Relaxed surfaces of CdI2 (I-42d)

Miller indices refer to the conventional cell with roughly a = 6.0 Å, c = 13.2 Å. A slab's termination, or an adsorbate's site, needn't be the most stable one. Unless it was free, the lattice is the bulk crystal's, which may come from another functional.

A (114) slab (10 Cd and 20 I atoms), relaxed in r2SCAN+rVV10 with the first 12 atoms held:
30
Lattice="8.891 0 0 4.4455 10.8132 0 0 0 25.9007" pbc="T T F"
I 9.01 9.806 10.985
Cd 8.891 7.006 11.053
I 4.327 9.611 11.12
I 2.104 2.572 12.25
Cd 6.668 10.585 12.318
I 6.787 2.377 12.385
I 4.564 6.151 13.515
Cd 4.446 3.35 13.583
I 8.772 5.956 13.65
Cd 11.114 6.929 14.848
I 10.995 9.73 14.78
I 6.787 9.535 14.915
I 6.261 9.084 7.384
I 11.037 9.426 7.477
Cd 8.803 0.092 8.335
I 4.198 2.292 8.273
I 8.909 2.786 8.489
Cd 4.128 7.717 8.796
Cd 6.323 3.044 9.688
I 11.172 5.832 9.807
I 6.506 5.966 9.867
I 9.28 2.334 16.098
I 4.599 2.439 16.231
Cd 4.41 10.268 16.373
Cd 7.029 3.75 16.573
I 10.952 5.927 17.463
I 6.515 6.222 17.598
Cd 8.924 7.746 17.928
I 4.256 9.39 18.879
I 8.655 10.168 18.881
